Relaxed surfaces of MgIn2Ge2 (P4/mbm)

Miller indices refer to the conventional cell with roughly a = 7.2 Å, c = 4.4 Å. A slab's termination, or an adsorbate's site, needn't be the most stable one. Unless it was free, the lattice is the bulk crystal's, which may come from another functional.

A (111) slab (16 Ge, 16 In and 8 Mg atoms), relaxed in r2SCAN+rVV10 with the first 14 atoms held:
40
Lattice="8.3478 0 0 2.3911 7.9981 0 0 0 27.6497" pbc="T T F"
In 0.484 1.188 12.161
Mg 3.566 2.656 12.161
In 6.647 4.123 12.161
Mg 8.935 6.655 12.161
Ge 5.792 1.205 12.985
In 5.854 7.468 13.382
Ge 4.317 4.755 13.825
Ge 2.814 6.774 13.825
In 1.277 4.06 14.268
Ge 7.296 2.325 14.665
Mg 1.175 0.875 15.489
In 4.256 2.342 15.489
Mg 6.544 4.874 15.489
In 8.832 7.406 15.489
In 2.462 3.902 7.697
In 6.38 7.543 7.874
Ge 3.687 6.333 8.194
Mg 0.727 0.941 8.721
Ge 8.273 3.601 8.869
In 9.086 6.463 8.929
Mg 5.648 4.476 9.036
Ge 4.051 2.15 9.154
In 6.48 1.42 10.142
Ge 2.687 0.559 10.544
Ge 6.522 6.52 10.71
In 3.339 5.582 10.936
Ge 9.31 3.922 11.209
Ge 6.169 7.607 16.44
In 3.792 5.946 16.713
Ge 8.957 5.008 16.939
Ge 2.054 2.971 17.105
In 6.608 2.11 17.508
Ge 0.69 1.381 18.496
Mg 9.831 7.052 18.614
In 6.393 5.065 18.721
Ge 7.206 7.927 18.781
Mg 4.013 2.59 18.929
Ge 3.444 5.195 19.456
In 9.099 3.985 19.775
In 4.67 7.627 19.953

A (111) slab (16 Ge, 16 In and 8 Mg atoms), relaxed in r2SCAN+rVV10 with the first 16 atoms held:
40
Lattice="8.3478 0 0 2.3911 7.9981 0 0 0 27.2527" pbc="T T F"
In 3.669 5.841 11.383
Ge 1.339 4.106 11.78
In 0.484 1.188 12.604
Mg 3.566 2.656 12.604
In 6.647 4.123 12.604
Mg 8.935 6.655 12.604
Ge 5.792 1.205 13.428
In 5.854 7.468 13.825
Ge 4.317 4.755 14.268
Ge 2.814 6.774 14.268
In 1.277 4.06 14.711
Ge 7.296 2.325 15.108
Mg 1.175 0.875 15.932
In 4.256 2.342 15.932
Mg 6.544 4.874 15.932
In 8.832 7.406 15.932
In 7.98 2.835 7.295
Ge 6.546 0.24 7.727
Ge 5.083 2.204 7.727
In 5.651 7.317 8.131
In 2.487 2.685 8.632
In 8.654 5.613 8.632
Ge 3.144 5.45 8.738
Mg 0.424 0.269 9.323
Mg 5.749 4.328 9.323
Ge 8.092 2.918 10.294
In 5.738 1.165 10.38
Ge 2.786 0.557 10.907
Ge 6.701 6.509 10.907
Ge 6.106 7.656 16.912
In 3.825 5.957 16.955
Ge 1.82 2.894 17.679
Ge 8.663 4.914 17.679
In 7.159 2.224 18.041
Mg 4.258 2.63 19.045
Mg 9.109 7.325 19.045
In 1.288 0.347 19.147
In 6.07 5.134 19.147
Ge 2.53 4.993 19.171
Ge 6.393 7.87 19.451

A (001) slab (12 Ge, 12 In and 6 Mg atoms), relaxed in r2SCAN+rVV10 with the first 10 atoms held:
30
Lattice="7.0517 0 0 0 7.0517 0 0 0 25.5092" pbc="T T F"
Mg 0 0 11.638
Ge 4.416 0.89 11.638
Ge 0.89 2.636 11.638
Mg 3.526 3.526 11.638
Ge 6.162 4.416 11.638
Ge 2.636 6.162 11.638
In 2.232 1.294 13.872
In 5.758 2.232 13.872
In 1.294 4.819 13.872
In 4.819 5.758 13.872
Mg 0 0 7.303
Mg 3.526 3.526 7.303
Ge 4.407 0.881 7.4
Ge 0.881 2.645 7.4
Ge 6.171 4.407 7.4
Ge 2.645 6.171 7.4
In 2.27 1.256 9.452
In 5.796 2.27 9.452
In 1.256 4.782 9.452
In 4.782 5.796 9.452
Ge 4.414 0.888 16.028
Ge 0.888 2.638 16.028
Ge 6.163 4.414 16.028
Ge 2.638 6.163 16.028
Mg 0 0 16.186
Mg 3.526 3.526 16.186
In 2.317 1.209 18.323
In 5.843 2.317 18.323
In 1.209 4.735 18.323
In 4.735 5.843 18.323

A (201) slab (16 Ge, 16 In and 8 Mg atoms), relaxed in r2SCAN+rVV10 with the first 20 atoms held:
40
Lattice="7.0517 0 0 0 11.3827 0 0 0 24.0405" pbc="T T F"
Ge 6.162 5.381 9.938
Ge 4.416 11.073 9.938
In 5.758 2.275 10.268
In 4.819 7.966 10.268
Mg 3.526 4.83 10.636
Mg 0 10.521 10.636
In 2.232 1.693 11.005
In 1.294 7.385 11.005
Ge 0.89 4.279 11.335
Ge 2.636 9.97 11.335
Ge 4.416 3.197 12.705
Ge 6.162 8.888 12.705
In 4.819 0.091 13.036
In 5.758 5.782 13.036
Mg 0 2.646 13.404
Mg 3.526 8.337 13.404
In 2.232 5.201 13.773
In 1.294 10.892 13.773
Ge 2.636 2.094 14.103
Ge 0.89 7.786 14.103
Ge 6.197 2.184 7.396
In 4.703 4.796 7.392
Ge 4.381 7.875 7.396
In 5.874 10.488 7.392
Mg 3.575 1.616 8.09
Mg 7.003 7.307 8.09
In 1.276 3.963 8.227
In 2.249 9.655 8.227
Ge 0.99 0.796 8.5
Ge 2.536 6.488 8.5
Ge 6.061 0.988 15.54
Ge 4.516 6.679 15.54
In 4.802 3.512 15.813
In 5.775 9.204 15.813
Mg 3.477 0.168 15.951
Mg 0.049 5.86 15.951
In 1.177 2.679 16.648
Ge 2.671 5.292 16.644
In 2.348 8.371 16.648
Ge 0.855 10.983 16.644

A (100) slab (16 Ge, 16 In and 8 Mg atoms), relaxed in r2SCAN+rVV10 with the first 16 atoms held:
40
Lattice="7.0517 0 0 0 8.9354 0 0 0 28.4433" pbc="T T F"
Mg 3.526 0 11.989
Mg 3.526 4.468 11.989
Ge 6.162 0 12.879
Ge 6.162 4.468 12.879
In 1.294 2.234 13.283
In 1.294 6.702 13.283
In 4.819 2.234 14.222
In 4.819 6.702 14.222
Ge 2.636 0 14.625
Ge 2.636 4.468 14.625
Mg 0 0 15.515
Mg 0 4.468 15.515
Ge 4.416 0 16.405
Ge 4.416 4.468 16.405
In 2.232 2.234 16.809
In 2.232 6.702 16.809
In 5.042 6.702 7.202
Ge 2.41 5.414 7.792
Ge 2.41 7.989 7.792
Mg 6.934 4.515 8.557
Mg 6.934 8.888 8.557
In 2.24 2.234 8.98
Ge 4.261 4.493 9.241
Ge 4.261 8.91 9.241
In 1.564 6.702 10.235
In 5.516 2.234 10.606
In 5.467 6.702 10.69
Ge 0.864 0.438 11.095
Ge 0.864 4.029 11.095
In 5.949 6.702 17.365
In 6.007 2.234 17.5
Ge 0.84 0.018 18.433
Ge 0.84 4.449 18.433
Mg 3.662 0.19 19.049
Mg 3.662 4.278 19.049
Ge 6.079 5.42 19.94
Ge 6.079 7.983 19.94
In 1.713 2.234 20.191
In 1.804 6.702 20.182
In 5.805 2.234 20.497
